Relaxed crystal structures

Y2O2S (P63/mmc), relaxed in HSE06:
{"group": "P6_3/mmc", "cell": {"a": 3.772, "c": 13.308}, "sites": [["Y", "4f", "1/3", "2/3", 0.3926], ["O", "4f", "1/3", "2/3", 0.5646], ["S", "2b", 0, 0, 0.25]]}

Y3O2NS (P63/mmc), relaxed in HSE06:
{"group": "P6_3/mmc", "cell": {"a": 3.844, "c": 18.302}, "sites": [["Y", "4f", "1/3", "2/3", 0.1012], ["Y", "2d", "2/3", "1/3", 0.25], ["O", "4f", "2/3", "1/3", 0.1273], ["N", "2c", "1/3", "2/3", 0.25], ["S", "2a", 0, 0, 0]]}

Y3O2NS (P63mc), relaxed in HSE06:
{"group": "P6_3mc", "cell": {"a": 3.828, "c": 18.564}, "sites": [["Y", "2b", "1/3", "2/3", 0.099], ["Y", "2b", "1/3", "2/3", 0.3982], ["Y", "2b", "1/3", "2/3", 0.7556], ["O", "2b", "1/3", "2/3", 0.633], ["O", "2b", "1/3", "2/3", 0.8778], ["N", "2b", "1/3", "2/3", 0.2671], ["S", "2a", 0, 0, 0.0048]]}

Y3O2NS (P63mc), relaxed in r2SCAN:
{"group": "P6_3mc", "cell": {"a": 3.84, "c": 18.586}, "sites": [["Y", "2b", "1/3", "2/3", 0.099], ["Y", "2b", "1/3", "2/3", 0.3984], ["Y", "2b", "1/3", "2/3", 0.7554], ["O", "2b", "1/3", "2/3", 0.6328], ["O", "2b", "1/3", "2/3", 0.8776], ["N", "2b", "1/3", "2/3", 0.2667], ["S", "2a", 0, 0, 0.0045]]}

Y4O5S (P-3m1), relaxed in HSE06:
{"group": "P-3m1", "cell": {"a": 3.716, "c": 12.396}, "sites": [["Y", "2d", "1/3", "2/3", 0.1521], ["Y", "2d", "1/3", "2/3", 0.6154], ["O", "2d", "1/3", "2/3", 0.8003], ["O", "2d", "1/3", "2/3", 0.3379], ["O", "1b", 0, 0, 0.5], ["S", "1a", 0, 0, 0]]}

Y2O2S (Immm), relaxed in HSE06:
{"group": "Immm", "cell": {"a": 3.748, "b": 4.178, "c": 12.285}, "sites": [["Y", "4i", 0, 0, 0.1652], ["O", "4j", 0.5, 0, 0.2699], ["S", "2b", 0, 0.5, 0.5]]}

Y3ONS2 (R3m), relaxed in HSE06:
{"group": "R3m", "cell": {"a": 3.867, "c": 30.593}, "sites": [["Y", "3a", 0, 0, 0], ["Y", "3a", 0, 0, 0.7903], ["Y", "3a", 0, 0, 0.2091], ["O", "3a", 0, 0, 0.1324], ["N", "3a", 0, 0, 0.8614], ["S", "3a", 0, 0, 0.3845], ["S", "3a", 0, 0, 0.6173]]}

YN (F-43m), relaxed in HSE06:
{"group": "F-43m", "cell": {"a": 5.254}, "sites": [["Y", "4a", 0, 0, 0], ["N", "4c", 0.25, 0.25, 0.25]]}

Y3O3N (R-3m), relaxed in HSE06:
{"group": "R-3m", "cell": {"a": 6.773, "c": 16.507}, "sites": [["Y", "3a", 0, 0, 0], ["Y", "9d", 0.5, 0, 0.5], ["Y", "6c", 0, 0, 0.3731], ["N", "6c", 0, 0, 0.2425], ["O", "18h", 0.1532, 0.8468, 0.0852]]}

Y16O21N2 (P1), relaxed in HSE06:
{"group": "P1", "cell": {"a": 9.21, "b": 9.234, "c": 9.183, "alpha": 109.38, "beta": 109.34, "gamma": 109.8}, "sites": [["Y", "1a", 0.5, 0.5, 0.5], ["Y", "1a", 0.5078, 0.0294, 0.0065], ["Y", "1a", 0.0089, 0.5322, 0.0067], ["Y", "1a", -0.0049, 0.0269, 0.5053], ["Y", "1a", 0.2606, 0.2463, 0.977], ["Y", "1a", 0.9851, 0.2866, 0.2335], ["Y", "1a", 0.2234, 0.9935, 0.2607], ["Y", "1a", 0.7586, 0.8096, 0.0339], ["Y", "1a", 0.0401, 0.7784, 0.7913], ["Y", "1a", 0.8125, 0.0855, 0.775], ["Y", "1a", 0.7577, 0.2998, 0.5387], ["Y", "1a", 0.5345, 0.773, 0.2652], ["Y", "1a", 0.2887, 0.5589, 0.7469], ["Y", "1a", 0.224, 0.7361, 0.4654], ["Y", "1a", 0.472, 0.276, 0.7278], ["Y", "1a", 0.7212, 0.4949, 0.2582], ["O", "1a", 0.5531, 0.5551, 0.7768], ["O", "1a", 0.779, 0.5717, 0.54], ["O", "1a", 0.4759, 0.2508, 0.4664], ["O", "1a", 0.4692, 0.5031, 0.2446], ["O", "1a", 0.7216, 1.0027, 0.9408], ["O", "1a", 0.9709, 0.7589, 1.0007], ["O", "1a", 1.0035, 0.9912, 0.7454], ["O", "1a", 0.2834, 0.0413, 0.0561], ["O", "1a", 0.0551, 0.3074, 0.0206], ["O", "1a", 0.0136, 0.0687, 0.2733], ["O", "1a", 0.7766, 0.7522, 0.2577], ["O", "1a", 0.265, 0.8057, 0.7386], ["O", "1a", 0.7411, 0.2989, 0.7892], ["O", "1a", 0.2354, 0.3, 0.748], ["O", "1a", 0.7488, 0.2566, 0.2765], ["O", "1a", 0.282, 0.7668, 0.2503], ["O", "1a", 0.9645, 0.5366, 0.239], ["O", "1a", 0.24, 0.9991, 0.518], ["O", "1a", 0.515, 0.2671, 0.9778], ["O", "1a", 0.0397, 0.5173, 0.7681], ["O", "1a", 0.4977, 0.7894, 0.0294], ["N", "1a", 0.2512, 0.5052, 0.4739], ["N", "1a", 0.7444, 0.037, 0.4968]]}
